Relaxed crystal structures

Cd2SnGeP4 (I-4), relaxed in HSE06:
{"group": "I-4", "cell": {"a": 5.844, "c": 11.225}, "sites": [["Cd", "2a", 0, 0, 0], ["Cd", "2c", 0, 0.5, 0.25], ["Sn", "2b", 0, 0, 0.5], ["Ge", "2d", 0, 0.5, 0.75], ["P", "8g", 0.2357, 0.2716, 0.8693]]}

Zn2SnGeSb4 (I-4), relaxed in HSE06:
{"group": "I-4", "cell": {"a": 6.23, "c": 12.422}, "sites": [["Zn", "2a", 0, 0, 0], ["Zn", "2c", 0, 0.5, 0.25], ["Sn", "2b", 0, 0, 0.5], ["Ge", "2d", 0, 0.5, 0.75], ["Sb", "8g", 0.2376, 0.2388, 0.8705]]}

Zn2SnGeN4 (I-4), relaxed in HSE06:
{"group": "I-4", "cell": {"a": 4.65, "c": 9.153}, "sites": [["Zn", "2a", 0, 0, 0], ["Zn", "2c", 0, 0.5, 0.25], ["Sn", "2b", 0, 0, 0.5], ["Ge", "2d", 0, 0.5, 0.75], ["N", "8g", 0.2312, 0.2674, 0.8676]]}
